Relaxed structures from a DFT study of these cases:
- a C dangling bond (backed by three Si) with added OH near the interface of SiO2 on the polar faces of 4H-SiC
- a C dangling bond (backed by three Si) near the interface of SiO2 on the polar faces of 4H-SiC

They can include metastable forms and reference structures, such as a clean host or a free molecule. Learned potentials proposed many of the starting structures, and made any amorphous part.

A periodic cell (C91H8O64Si120), relaxed in r2SCAN:
283
Lattice="11.0972 0 0 -0.4268 11.089 0 -0.8096 0.6209 25.9901" pbc="T T T"
C 4.048 4.632 0.503
C 4.922 1.634 0.629
C 3.152 7.612 0.634
C 10.841 0.116 0.74
C 0.95 5.295 0.731
C 6.144 6.858 0.7
C 8.262 9.025 0.698
C 2.306 10.568 0.727
C 7.942 1.038 0.752
C 1.872 2.413 0.762
C 10 3.043 0.776
C 7.018 3.886 0.78
C 9.168 6.065 0.811
C 0.17 8.29 0.794
C 5.287 9.81 0.771
Si 3.631 2.902 1.245
Si 2.739 5.845 1.174
Si 5.725 5.128 1.295
Si 7.839 7.321 1.349
Si 4.861 8.08 1.327
Si 1.883 8.823 1.329
Si 7.017 10.317 1.266
Si 4.019 11.044 1.343
Si 1.445 0.661 1.369
Si 6.579 2.172 1.354
Si 0.572 3.584 1.419
Si 8.724 4.313 1.384
Si -0.241 6.589 1.428
Si 9.971 9.504 1.363
Si 9.623 1.36 1.491
C 2.738 5.839 3.127
C 6.581 2.152 3.24
C 3.613 2.897 3.172
C 5.717 5.111 3.196
C 7.865 7.319 3.232
C 4.866 8.071 3.213
C 1.894 8.808 3.222
C 9.99 9.524 3.249
C 7.021 10.31 3.188
C 4.023 11.036 3.23
C 1.461 0.672 3.253
C 9.594 1.387 3.328
C 0.606 3.61 3.281
C 8.726 4.355 3.259
C -0.232 6.572 3.283
Si 2.333 4.125 3.828
Si 4.438 6.341 3.823
Si 1.486 7.074 3.847
Si 6.58 8.57 3.835
Si 6.159 0.428 3.858
Si 3.177 1.177 3.854
Si 0.2 1.891 3.923
Si 8.289 2.631 3.889
Si 5.302 3.387 3.85
Si 10.431 4.848 3.897
Si 7.428 5.594 3.853
Si 9.571 7.807 3.883
Si 3.596 9.308 3.858
Si 0.609 10.028 3.874
Si 8.715 10.75 3.894
C 5.305 3.382 5.75
C 2.335 4.126 5.738
C 7.434 5.596 5.746
C 4.445 6.344 5.729
C 1.485 7.075 5.745
C 6.581 8.566 5.736
C 6.161 0.417 5.753
C 3.176 1.173 5.759
C 0.193 1.897 5.797
C 8.289 2.632 5.771
C 10.433 4.852 5.774
C 9.577 7.809 5.768
C 3.599 9.305 5.756
C 0.613 10.031 5.771
C 8.715 10.755 5.777
Si 1.474 0.669 6.406
Si 9.57 1.396 6.389
Si 6.578 2.138 6.381
Si 3.605 2.893 6.391
Si 0.631 3.63 6.385
Si 8.719 4.362 6.377
Si 5.722 5.113 6.365
Si 2.754 5.846 6.385
Si -0.225 6.582 6.374
Si 7.857 7.329 6.364
Si 4.876 8.069 6.372
Si 1.899 8.8 6.389
Si 10.002 9.534 6.399
Si 7.006 10.279 6.396
Si 4.029 11.027 6.391
C 5.72 5.115 8.249
C 7.856 7.336 8.242
C 1.473 0.673 8.296
C 9.57 1.395 8.262
C 6.575 2.13 8.265
C 3.607 2.889 8.29
C 0.637 3.631 8.264
C 8.724 4.361 8.255
C 2.752 5.846 8.284
C -0.219 6.586 8.251
C 4.88 8.068 8.269
C 1.901 8.801 8.282
C 10.005 9.539 8.285
C 7.008 10.283 8.29
C 4.028 11.024 8.29
Si 6.986 3.862 8.846
Si 9.156 6.118 8.835
Si 7.868 0.921 8.922
Si 4.877 1.655 8.945
Si 1.904 2.405 8.931
Si 10.033 3.11 8.858
Si 4.027 4.612 8.924
Si 1.046 5.351 8.918
Si 6.158 6.836 8.895
Si 3.182 7.57 8.922
Si 0.192 8.305 8.908
Si 8.291 9.05 8.909
Si 5.303 9.788 8.927
Si 2.326 10.526 8.922
Si -0.67 11.27 8.915
C 10.046 3.1 10.721
C 6.98 3.853 10.698
C 9.157 6.124 10.685
C 7.873 0.927 10.834
C 1.902 2.414 10.839
C 4.033 4.614 10.833
C 1.046 5.348 10.829
C 6.161 6.835 10.794
C 3.188 7.573 10.83
C 0.189 8.3 10.8
C 8.291 9.05 10.806
C 5.305 9.788 10.833
C 2.322 10.528 10.811
C -0.673 11.279 10.808
C 4.875 1.655 10.875
Si 8.727 4.359 11.116
Si 1.468 0.679 11.421
Si 5.766 5.097 11.401
Si -0.263 6.566 11.41
Si 7.877 7.304 11.401
Si 1.892 8.804 11.432
Si 10.009 9.547 11.409
Si 9.582 1.43 11.464
Si 6.601 2.168 11.462
Si 3.596 2.905 11.51
Si 0.599 3.627 11.468
Si 2.759 5.849 11.466
Si 4.897 8.065 11.474
Si 7.016 10.284 11.451
Si 4.017 11.002 11.489
C 8.735 4.344 12.841
C 1.474 0.681 13.279
C 5.811 5.085 13.283
C -0.289 6.539 13.314
C 7.897 7.276 13.3
C 1.875 8.801 13.308
C 10.013 9.563 13.28
C 7.017 10.284 13.341
C 9.581 1.458 13.444
C 6.616 2.181 13.397
C 0.562 3.631 13.424
C 2.779 5.864 13.373
C 4.916 8.06 13.418
C 4.016 10.985 13.412
C 3.579 2.925 13.475
Si 7.632 5.443 13.815
Si 8.352 2.884 13.899
Si 10.191 4.798 13.869
Si 4.551 6.304 13.938
Si 1.417 7.078 13.913
Si 9.592 7.821 13.866
Si 0.614 10.05 13.903
Si 8.726 10.783 13.945
Si 6.166 0.431 13.978
Si 3.161 1.151 13.976
Si 0.224 1.879 14.007
Si 5.344 3.417 13.977
Si 6.658 8.532 13.98
Si 3.554 9.221 14.047
Si 2.244 4.2 14.057
C 8.715 4.412 15.166
H 1.257 7.152 15.361
O 9.534 7.955 15.498
O 6.055 0.432 15.595
O 2.958 1.03 15.609
O 5.511 3.63 15.61
O 4.792 6.17 15.569
O 6.984 8.573 15.615
O 0.669 10.218 15.551
O 8.73 10.529 15.579
O 0.432 1.667 15.669
O 1.996 4.486 15.675
O 3.331 8.948 15.666
Si 8.483 9.018 16.15
Si 1.532 0.55 16.24
H 8.695 4.453 16.252
Si 5.189 4.921 16.536
H 10.408 1.773 17.086
Si 2.403 5.14 17.111
O 2.448 6.756 17.109
Si 3.087 8.252 17.128
Si 6.224 0.753 17.155
O 7.452 1.791 17.312
O 3.884 4.575 17.426
O 6.281 5.292 17.663
O 8.754 8.975 17.717
O 4.889 1.467 17.751
O 4.548 8.187 17.805
O 1.226 11.51 17.841
O 10.023 1.544 17.944
O 6.08 10.415 17.884
O 2.101 9.114 18.08
O 1.503 4.587 18.338
Si 8.612 2.158 18.379
O 8.725 3.781 18.52
O 8.954 6.493 18.697
Si 5.581 9.077 18.659
Si 8.395 7.998 18.951
Si 1.489 10.333 18.955
O 6.783 8.075 19.065
Si 4.567 2.223 19.152
O 3.004 2.607 19.286
Si 5.893 5.048 19.262
O 5.501 3.492 19.419
Si 8.712 5.087 19.482
Si 1.893 3.708 19.658
H 4.843 5.943 19.736
O 0.08 10.008 19.664
O 8.171 1.442 19.764
O 4.858 9.562 20.007
O 7.24 5.241 20.142
O 0.54 3 20.2
O 2.514 10.685 20.18
O 4.985 1.171 20.296
O 9.056 8.593 20.287
O 9.821 4.884 20.633
Si 4.065 10.78 20.691
Si -0.993 9.693 20.83
O 2.443 4.66 20.881
Si 8.686 1.168 21.266
Si -0.509 3.612 21.287
O 9.282 10.999 21.312
O 9.521 2.492 21.704
O 1.041 6.702 21.745
O -0.233 9.021 22.097
O 7.373 0.914 22.192
Si 1.655 5.258 22.171
O 4.516 10.7 22.246
O 0.411 4.228 22.498
Si 0.175 7.619 22.761
Si 5.647 11.545 23.066
O 9.94 6.774 23.188
O 2.524 5.527 23.51
O 5.321 1.648 23.816
O 8.806 4.45 24.099
O 1.101 7.838 24.077
O 4.065 3.69 24.203
O 2.77 1.431 24.253
O 9.638 1.98 24.253
O 5.079 5.969 24.319
O 3.905 8.141 24.274
O 6.653 8.242 24.279
O 2.31 10.034 24.313
O 8.721 10.333 24.336
O 6.17 10.661 24.304
O -0.007 11.273 24.296
Si 9.556 5.869 24.462
Si 3.667 5.165 24.607
Si 4.109 2.19 24.719
Si 5.304 7.498 24.822
Si 2.405 8.504 24.772
Si 7.31 9.662 24.833
Si 1.499 11.3 24.86
Si 9.621 11.622 24.858
Si 8.763 3.102 25.038
H 0.687 3.91 24.988
O 0.997 3.043 25.297
O -0.124 5.629 25.284
O 7.402 2.154 25.354
O 8.538 6.77 25.351
H 6.236 4.491 25.676
H -0.662 8.864 25.689
H 4.446 10.435 25.667

A periodic cell (C91H8O64Si120), relaxed in HSE06:
283
Lattice="11.0972 0 0 -0.4268 11.089 0 -0.8096 0.6209 25.9901" pbc="T T T"
C 4.048 4.63 0.512
C 4.928 1.631 0.643
C 3.151 7.611 0.646
C 0.95 5.292 0.739
C 6.143 6.858 0.715
C 8.261 9.029 0.711
C 2.308 10.568 0.745
C 10.844 0.117 0.761
C 7.947 1.043 0.761
C 1.873 2.411 0.772
C 10.002 3.043 0.797
C 7.019 3.886 0.795
C 9.172 6.065 0.814
C 0.171 8.29 0.81
C 5.291 9.81 0.783
Si 2.738 5.843 1.186
Si 3.634 2.899 1.255
Si 5.724 5.126 1.306
Si 4.862 8.08 1.339
Si 1.884 8.823 1.343
Si 7.02 10.322 1.281
Si 1.448 0.662 1.387
Si 6.582 2.173 1.371
Si 0.575 3.583 1.436
Si 8.725 4.314 1.398
Si -0.24 6.587 1.442
Si 7.841 7.32 1.357
Si 9.971 9.503 1.377
Si 4.022 11.043 1.357
Si 9.624 1.359 1.51
C 2.74 5.837 3.134
C 3.615 2.896 3.179
C 5.718 5.109 3.205
C 7.867 7.317 3.238
C 4.867 8.07 3.222
C 1.897 8.807 3.232
C 7.023 10.31 3.198
C 4.026 11.035 3.24
C 1.463 0.67 3.266
C 9.596 1.385 3.343
C 6.583 2.151 3.252
C 0.609 3.608 3.294
C 8.728 4.355 3.27
C -0.23 6.571 3.294
C 9.991 9.523 3.26
Si 2.336 4.123 3.835
Si 4.439 6.34 3.829
Si 6.582 8.57 3.839
Si 6.161 0.426 3.866
Si 3.18 1.176 3.862
Si 0.202 1.89 3.933
Si 8.29 2.631 3.897
Si 5.303 3.386 3.857
Si 10.433 4.847 3.905
Si 7.429 5.593 3.859
Si 1.489 7.072 3.853
Si 9.573 7.805 3.89
Si 3.598 9.307 3.866
Si 0.611 10.026 3.882
Si 8.716 10.748 3.903
C 2.338 4.124 5.741
C 7.435 5.595 5.748
C 4.446 6.342 5.731
C 1.488 7.073 5.747
C 6.583 8.564 5.737
C 6.162 0.415 5.757
C 3.178 1.171 5.763
C 0.195 1.894 5.803
C 8.291 2.63 5.775
C 5.307 3.38 5.752
C 10.435 4.85 5.779
C 9.578 7.807 5.771
C 3.601 9.303 5.76
C 0.615 10.029 5.775
C 8.717 10.752 5.782
Si 1.477 0.666 6.407
Si 9.572 1.393 6.389
Si 6.58 2.135 6.381
Si 3.608 2.891 6.392
Si 0.634 3.627 6.385
Si 8.72 4.36 6.377
Si 5.723 5.111 6.364
Si 2.757 5.844 6.385
Si -0.222 6.579 6.373
Si 7.858 7.327 6.362
Si 4.878 8.066 6.371
Si 1.902 8.798 6.389
Si 10.005 9.531 6.4
Si 7.008 10.276 6.397
Si 4.031 11.024 6.393
C 5.722 5.113 8.244
C -0.215 6.583 8.246
C 7.858 7.333 8.236
C 1.476 0.67 8.294
C 9.572 1.39 8.258
C 6.577 2.126 8.261
C 3.61 2.885 8.287
C 0.641 3.628 8.26
C 8.726 4.357 8.252
C 2.755 5.842 8.28
C 4.882 8.065 8.264
C 1.903 8.798 8.278
C 10.008 9.536 8.282
C 7.01 10.28 8.287
C 4.031 11.021 8.287
Si 10.037 3.105 8.85
Si 6.987 3.858 8.836
Si 9.159 6.116 8.824
Si 7.871 0.918 8.917
Si 4.879 1.652 8.941
Si 1.906 2.401 8.926
Si 4.03 4.609 8.918
Si 1.049 5.347 8.911
Si 6.16 6.833 8.888
Si 3.185 7.567 8.916
Si 0.195 8.302 8.901
Si 8.293 9.046 8.902
Si 5.305 9.784 8.922
Si 2.329 10.523 8.916
Si -0.668 11.267 8.909
C 10.051 3.093 10.708
C 6.98 3.848 10.684
C 9.16 6.122 10.67
C 7.876 0.923 10.824
C 1.906 2.41 10.829
C 4.036 4.609 10.822
C 1.05 5.343 10.818
C 6.163 6.831 10.782
C 3.191 7.568 10.819
C 0.192 8.296 10.789
C 8.293 9.046 10.795
C 5.307 9.785 10.824
C 2.326 10.524 10.803
C -0.67 11.275 10.798
C 4.878 1.651 10.867
Si 8.73 4.354 11.089
Si 1.47 0.675 11.407
Si 6.604 2.164 11.45
Si 5.769 5.093 11.386
Si -0.26 6.561 11.395
Si 7.88 7.299 11.385
Si 1.895 8.799 11.418
Si 10.012 9.543 11.393
Si 7.018 10.28 11.438
Si 9.585 1.426 11.453
Si 3.599 2.902 11.5
Si 0.601 3.622 11.456
Si 2.763 5.844 11.452
Si 4.899 8.061 11.462
Si 4.02 10.998 11.48
C 8.739 4.337 12.812
C 1.475 0.677 13.262
C 5.817 5.081 13.263
C -0.286 6.531 13.294
C 7.9 7.268 13.279
C 1.878 8.795 13.292
C 10.016 9.557 13.261
C 7.019 10.28 13.324
C 9.582 1.452 13.427
C 6.62 2.178 13.379
C 0.563 3.626 13.407
C 2.784 5.859 13.354
C 4.919 8.055 13.401
C 4.019 10.98 13.401
C 3.582 2.922 13.46
Si 10.192 4.792 13.841
Si 7.638 5.435 13.787
Si 9.595 7.813 13.841
Si 8.355 2.881 13.871
Si 4.556 6.298 13.916
Si 1.42 7.07 13.892
Si 0.617 10.045 13.881
Si 8.728 10.774 13.925
Si 6.17 0.429 13.963
Si 3.161 1.146 13.96
Si 0.225 1.872 13.989
Si 5.349 3.415 13.957
Si 2.246 4.197 14.038
Si 6.664 8.526 13.956
Si 3.556 9.215 14.031
C 8.719 4.407 15.128
H 1.261 7.139 15.339
O 4.798 6.164 15.544
O 9.539 7.942 15.471
O 0.669 10.213 15.525
O 6.068 0.44 15.579
O 2.952 1.025 15.589
O 0.43 1.656 15.648
O 5.516 3.632 15.585
O 6.993 8.561 15.586
O 3.332 8.94 15.649
O 8.736 10.511 15.554
O 1.994 4.488 15.653
Si 8.488 9.002 16.12
Si 1.529 0.541 16.216
H 8.701 4.447 16.212
Si 5.19 4.917 16.512
Si 6.224 0.752 17.142
H 10.406 1.779 17.066
Si 2.405 5.141 17.086
O 2.45 6.755 17.081
Si 3.083 8.25 17.11
O 7.457 1.775 17.316
O 3.883 4.575 17.396
O 6.274 5.283 17.645
O 4.893 1.471 17.734
O 8.752 8.948 17.687
O 4.535 8.197 17.802
O 1.223 11.49 17.817
O 10.03 1.56 17.927
O 6.065 10.413 17.867
O 2.086 9.099 18.059
O 1.513 4.597 18.32
Si 8.617 2.157 18.373
O 8.715 3.779 18.505
Si 5.578 9.078 18.649
O 8.948 6.483 18.699
Si 8.392 7.99 18.932
Si 1.488 10.321 18.936
O 6.783 8.079 19.046
Si 4.56 2.224 19.133
Si 5.883 5.044 19.241
O 2.999 2.612 19.265
O 5.487 3.492 19.405
Si 8.699 5.076 19.476
Si 1.897 3.717 19.639
H 4.834 5.942 19.713
O 0.088 10.005 19.665
O 8.198 1.446 19.763
O 4.873 9.565 20.004
O 7.225 5.233 20.125
O 0.543 3.014 20.176
O 2.524 10.669 20.152
O 4.972 1.171 20.274
O 9.058 8.592 20.259
O 9.797 4.858 20.633
Si 4.067 10.78 20.674
Si -0.991 9.679 20.82
O 2.448 4.662 20.864
Si 8.699 1.158 21.264
Si -0.502 3.602 21.274
O 9.277 10.976 21.308
O 9.556 2.464 21.708
O 1.052 6.691 21.753
O -0.241 8.993 22.084
O 7.377 0.918 22.182
Si 1.667 5.246 22.162
O 4.521 10.714 22.229
O 0.424 4.217 22.477
Si 0.184 7.606 22.766
Si 5.654 11.546 23.056
O 9.957 6.759 23.211
O 2.535 5.498 23.504
O 5.325 1.637 23.824
O 8.81 4.447 24.13
O 1.115 7.839 24.073
O 4.091 3.687 24.227
O 2.776 1.433 24.275
O 9.629 1.976 24.278
O 5.075 5.975 24.333
O 3.907 8.147 24.293
O 6.655 8.242 24.306
O 2.306 10.038 24.334
O 6.179 10.656 24.288
O -0.005 11.281 24.32
O 8.725 10.334 24.365
Si 9.564 5.863 24.485
Si 3.672 5.159 24.614
Si 4.12 2.185 24.732
Si 5.301 7.5 24.839
Si 2.406 8.508 24.785
Si 7.31 9.665 24.846
Si 1.501 11.306 24.88
Si 9.623 11.624 24.881
H 0.693 3.896 25.007
Si 8.764 3.099 25.064
O 0.986 3.032 25.326
O -0.122 5.626 25.313
O 7.403 2.157 25.386
O 8.55 6.765 25.372
H 6.236 4.49 25.691
H -0.661 8.865 25.706
H 4.455 10.436 25.68

A periodic cell (C91H8O64Si120, charge +2), relaxed in HSE06:
283
Lattice="11.0972 0 0 -0.4268 11.089 0 -0.8096 0.6209 25.9901" pbc="T T T"
C 4.057 4.641 0.499
C 3.164 7.627 0.627
C 7.952 1.047 0.739
C 4.936 1.633 0.652
C 1.881 2.414 0.726
C 0.964 5.28 0.703
C 6.154 6.86 0.703
C 8.269 9.026 0.705
C 10.847 0.108 0.754
C 10.005 3.031 0.785
C 7.02 3.885 0.786
C 9.187 6.048 0.789
C 0.185 8.279 0.807
C 5.298 9.817 0.777
C 2.312 10.572 0.756
Si 3.643 2.915 1.241
Si 2.753 5.862 1.182
Si 5.73 5.133 1.299
Si 4.871 8.088 1.334
Si 7.024 10.327 1.272
Si 1.432 0.645 1.401
Si 6.588 2.175 1.372
Si 0.554 3.579 1.434
Si 8.723 4.305 1.393
Si 7.842 7.329 1.357
Si 1.892 8.823 1.351
Si 9.969 9.498 1.38
Si 4.03 11.046 1.367
Si 9.62 1.355 1.506
Si -0.248 6.599 1.465
C 2.742 5.842 3.126
C 6.585 2.149 3.248
C 3.607 2.896 3.162
C 5.719 5.109 3.196
C 7.873 7.313 3.233
C 4.872 8.071 3.215
C 1.9 8.808 3.233
C 7.028 10.31 3.19
C 4.029 11.035 3.242
C 1.462 0.672 3.267
C 9.596 1.383 3.337
C 0.609 3.609 3.282
C 8.729 4.352 3.263
C -0.229 6.567 3.297
C 9.995 9.52 3.258
Si 5.3 3.387 3.85
Si 2.337 4.128 3.83
Si 4.443 6.342 3.828
Si 6.582 8.572 3.838
Si 6.163 0.426 3.869
Si 3.181 1.177 3.862
Si 0.196 1.89 3.938
Si 8.288 2.629 3.898
Si 10.426 4.845 3.909
Si 7.427 5.591 3.859
Si 1.495 7.076 3.859
Si 9.568 7.81 3.899
Si 3.603 9.308 3.87
Si 0.61 10.023 3.889
Si 8.715 10.748 3.906
C 5.306 3.378 5.744
C 2.339 4.124 5.734
C 7.436 5.593 5.745
C 4.448 6.342 5.725
C 1.49 7.073 5.746
C 6.586 8.563 5.732
C 6.165 0.413 5.755
C 3.18 1.171 5.759
C 0.196 1.895 5.802
C 8.292 2.629 5.772
C 10.436 4.849 5.777
C 9.58 7.806 5.771
C 3.603 9.303 5.758
C 0.617 10.029 5.775
C 8.719 10.752 5.78
Si 1.48 0.667 6.41
Si 9.574 1.393 6.393
Si 6.58 2.134 6.381
Si 3.608 2.89 6.392
Si 0.636 3.627 6.388
Si 8.721 4.358 6.379
Si 5.724 5.108 6.363
Si 2.76 5.842 6.387
Si -0.218 6.578 6.377
Si 7.859 7.325 6.365
Si 4.881 8.065 6.373
Si 1.906 8.797 6.394
Si 10.008 9.531 6.405
Si 7.011 10.275 6.401
Si 4.033 11.024 6.395
C 5.721 5.113 8.24
C -0.214 6.583 8.246
C 7.858 7.334 8.235
C 1.476 0.671 8.293
C 9.572 1.39 8.26
C 6.576 2.125 8.259
C 3.609 2.885 8.285
C 0.642 3.629 8.261
C 8.727 4.357 8.25
C 2.756 5.843 8.278
C 4.883 8.065 8.262
C 1.904 8.798 8.277
C 10.008 9.536 8.283
C 7.01 10.279 8.286
C 4.031 11.021 8.286
Si 6.987 3.855 8.838
Si 9.161 6.116 8.828
Si 7.871 0.916 8.923
Si 4.88 1.65 8.946
Si 1.909 2.4 8.932
Si 10.038 3.105 8.856
Si 4.032 4.606 8.922
Si 1.053 5.346 8.918
Si 6.162 6.83 8.891
Si 3.189 7.565 8.92
Si 0.198 8.3 8.907
Si 8.295 9.045 8.908
Si 5.306 9.783 8.926
Si 2.332 10.521 8.921
Si -0.664 11.265 8.915
C 10.053 3.091 10.713
C 6.979 3.847 10.682
C 9.16 6.123 10.67
C 7.876 0.923 10.825
C 1.906 2.411 10.829
C 4.036 4.61 10.821
C 1.051 5.343 10.819
C 6.163 6.831 10.781
C 3.191 7.569 10.819
C 0.192 8.295 10.789
C 8.293 9.046 10.796
C 5.307 9.785 10.823
C 2.325 10.525 10.802
C -0.671 11.276 10.798
C 4.877 1.651 10.867
Si 8.722 4.361 11.095
Si 1.468 0.679 11.416
Si 5.766 5.097 11.393
Si -0.262 6.563 11.405
Si 7.876 7.303 11.393
Si 1.893 8.802 11.426
Si 10.008 9.545 11.403
Si 7.015 10.282 11.447
Si 9.581 1.428 11.467
Si 6.601 2.167 11.46
Si 3.597 2.905 11.511
Si 0.6 3.625 11.469
Si 2.761 5.847 11.462
Si 4.897 8.064 11.472
Si 4.018 11.001 11.489
C 8.746 4.329 12.815
C 1.477 0.677 13.264
C 5.822 5.078 13.264
C -0.284 6.529 13.297
C 7.903 7.264 13.28
C 1.878 8.794 13.293
C 10.018 9.556 13.263
C 7.02 10.278 13.327
C 9.584 1.45 13.431
C 6.622 2.176 13.382
C 0.566 3.624 13.409
C 2.787 5.858 13.357
C 4.922 8.054 13.402
C 4.02 10.978 13.402
C 3.584 2.921 13.461
Si 7.638 5.435 13.797
Si 8.354 2.88 13.883
Si 10.193 4.793 13.853
Si 4.558 6.298 13.928
Si 1.42 7.072 13.903
Si 9.595 7.814 13.853
Si 0.617 10.047 13.892
Si 8.728 10.773 13.937
Si 6.168 0.429 13.975
Si 3.161 1.148 13.969
Si 0.226 1.873 14.003
Si 5.349 3.416 13.969
Si 6.664 8.526 13.967
Si 3.554 9.215 14.043
Si 2.245 4.199 14.051
C 8.716 4.409 15.133
H 1.257 7.143 15.348
O 4.806 6.162 15.547
O 9.539 7.944 15.476
O 0.669 10.217 15.529
O 6.059 0.443 15.583
O 2.953 1.026 15.592
O 5.518 3.634 15.59
O 6.997 8.559 15.589
O 3.323 8.936 15.65
O 8.736 10.511 15.559
O 0.433 1.659 15.653
O 1.986 4.49 15.656
Si 8.489 9.003 16.134
Si 1.531 0.544 16.229
H 8.696 4.452 16.217
Si 5.189 4.916 16.526
H 10.416 1.788 17.104
Si 2.398 5.14 17.095
O 2.443 6.753 17.077
Si 3.076 8.248 17.119
Si 6.229 0.748 17.151
O 7.462 1.774 17.306
O 3.876 4.572 17.396
O 6.272 5.278 17.656
O 8.755 8.952 17.696
O 4.899 1.46 17.753
O 4.535 8.191 17.791
O 1.226 11.495 17.824
O 6.077 10.402 17.857
O 10.024 1.549 17.952
O 2.079 9.1 18.061
O 1.505 4.591 18.321
Si 8.611 2.161 18.375
O 8.719 3.783 18.495
Si 5.58 9.07 18.638
O 8.95 6.486 18.695
Si 8.389 7.987 18.936
Si 1.479 10.32 18.941
O 6.779 8.069 19.041
Si 4.561 2.22 19.147
O 3 2.609 19.267
Si 5.885 5.04 19.255
O 5.489 3.487 19.417
Si 8.702 5.078 19.469
Si 1.895 3.711 19.638
H 4.836 5.937 19.728
O 0.069 10.02 19.656
O 8.169 1.463 19.767
O 4.867 9.562 19.986
O 7.233 5.229 20.13
O 0.545 3.004 20.181
O 2.511 10.656 20.164
O 4.956 1.169 20.3
O 9.046 8.594 20.266
O 9.804 4.864 20.625
Si 4.059 10.765 20.665
Si 10.086 9.696 20.807
O 2.445 4.665 20.861
Si 8.681 1.174 21.262
Si -0.505 3.605 21.266
O 9.251 10.986 21.311
O 9.547 2.474 21.712
O 1.061 6.71 21.752
Si 1.659 5.255 22.149
O -0.247 9.024 22.075
O 7.361 0.941 22.196
O 4.526 10.673 22.222
O 0.421 4.226 22.471
Si 0.194 7.642 22.743
Si 5.643 11.519 23.041
O 9.976 6.785 23.208
O 2.535 5.506 23.497
O 5.246 1.558 23.838
O 1.136 7.924 24.043
O 8.843 4.448 24.126
O 4.099 3.692 24.238
O 9.607 1.94 24.262
O 5.085 5.98 24.322
O 3.93 8.168 24.281
O 6.678 8.23 24.299
O 2.392 10.113 24.347
O 6.194 10.654 24.287
O 0.004 11.272 24.327
O 2.65 1.574 24.373
O 8.747 10.299 24.364
Si 9.579 5.872 24.458
Si 3.677 5.178 24.589
Si 4.118 2.196 24.751
H 1.476 2.804 24.775
Si 5.316 7.505 24.82
Si 2.435 8.553 24.756
Si 7.319 9.656 24.83
Si 1.498 11.308 24.899
Si 9.618 11.6 24.867
Si 8.779 3.092 25.04
O 0.761 3.129 25.349
O -0.113 5.76 25.325
O 7.391 2.176 25.373
O 8.55 6.754 25.369
H 6.239 4.485 25.682
H -0.648 8.844 25.704
H 4.464 10.448 25.674
